Tetragonal LiAgSnSb2 from first principles

LiAgSnSb2 was built from LiTlSnP2 (P-4m2; itself a randomly generated crystal) by replacing P by Sb, then replacing Tl by Ag.

PBE: plane-wave DFT (VASP), gave the structure
PET-OMat-S: machine-learned potential, relaxed for itself

Computing times, on virtual CPUs of a shared server
Method | k-points | One run
PBE (VASP) | 8×8×5 | 1.8 min on 1 CPU
SCAN (VASP) | 8×8×5 | 8 min on 1 CPU
PET-OMat-S | n/a | under 1 s on 1 CPU
One run is the wall time to compute the 5-atom cell from scratch, at fixed geometry with those k-points, plus any analysis of its bands, orbitals and charges, which differs between methods.

The cell's proportions changed by 31% as it relaxed. The density of states is a broadened average over interpolated bands, and can be 20% or more from the value at the Fermi level itself.

data_LiAgSnSb2
_symmetry_space_group_name_H-M 'P-4m2'
_symmetry_Int_Tables_number 115
_cell_length_a 4.741
_cell_length_b 4.741
_cell_length_c 6.337
_cell_angle_alpha 90
_cell_angle_beta 90
_cell_angle_gamma 90
loop_
_atom_site_label
_atom_site_fract_x
_atom_site_fract_y
_atom_site_fract_z
Li1 0 0 0.5
Sb1 0.5 0 0.2236
Sn1 0.5 0.5 0.5
Ag1 0 0 0

At 0 K, local-orbital WC in the program SIESTA finds no imaginary vibration at the zone centre.

Property | PBE | PET-OMat-S
Formation energy (eV/atom) | −0.154 | −0.147
Volume per atom (Å³) | 28.49 | 28.44
Bulk modulus (GPa) | n/a | 38
Density of states at E_F (states/eV per atom) | 0.17 | n/a
Shear modulus (GPa) | n/a | 13
Highest phonon at Γ (cm⁻¹) | n/a | 226

It has no band gap in PBE.